Relaxed crystal structures

YBr3 (P63/mcm), relaxed in r2SCAN+rVV10:
{"group": "P6_3/mcm", "cell": {"a": 6.715, "c": 7.199}, "sites": [["Y", "2b", 0, 0, 0], ["Br", "6g", 0.321, 0, 0.25]]}

LiYMgBr6 (P312), relaxed in r2SCAN+rVV10:
{"group": "P312", "cell": {"a": 6.812, "c": 6.298}, "sites": [["Y", "1a", 0, 0, 0], ["Mg", "1c", "1/3", "2/3", 0], ["Li", "1e", "2/3", "1/3", 0], ["Br", "6l", 0.3385, -0.0076, 0.2434]]}

LaYBr6 (R3), relaxed in r2SCAN+rVV10:
{"group": "R3", "cell": {"a": 7.331, "c": 18.931}, "sites": [["Y", "3a", 0, 0, 0.1663], ["La", "3a", 0, 0, 0.8353], ["Br", "9b", -0.0132, 0.3482, 0.4152], ["Br", "9b", -0.0185, -0.3566, 0.5844]]}

YAlBr6 (R3), relaxed in r2SCAN+rVV10:
{"group": "R3", "cell": {"a": 6.733, "c": 18.62}, "sites": [["Y", "3a", 0, 0, 0.1663], ["Al", "3a", 0, 0, 0.8352], ["Br", "9b", 0.0339, 0.3633, 0.4215], ["Br", "9b", 0.0288, -0.3397, 0.5818]]}

Y2Br3Cl3 (R3), relaxed in r2SCAN+rVV10:
{"group": "R3", "cell": {"a": 6.956, "c": 18.427}, "sites": [["Y", "3a", 0, 0, 0.1657], ["Y", "3a", 0, 0, 0.833], ["Br", "9b", 0.001, 0.3423, 0.4124], ["Cl", "9b", -0.0007, -0.3698, 0.5784]]}

YAlBr6 (R3), relaxed in r2SCAN:
{"group": "R3", "cell": {"a": 6.813, "c": 19.428}, "sites": [["Y", "3a", 0, 0, 0.1663], ["Al", "3a", 0, 0, 0.834], ["Br", "9b", 0.0326, 0.37, 0.4237], ["Br", "9b", 0.0301, -0.3425, 0.5775]]}

LuYBr3Cl3 (R3), relaxed in r2SCAN+rVV10:
{"group": "R3", "cell": {"a": 6.865, "c": 18.388}, "sites": [["Y", "3a", 0, 0, 0.1657], ["Lu", "3a", 0, 0, 0.8323], ["Br", "9b", 0.0062, 0.3438, 0.4126], ["Cl", "9b", 0.0065, -0.3663, 0.5779]]}
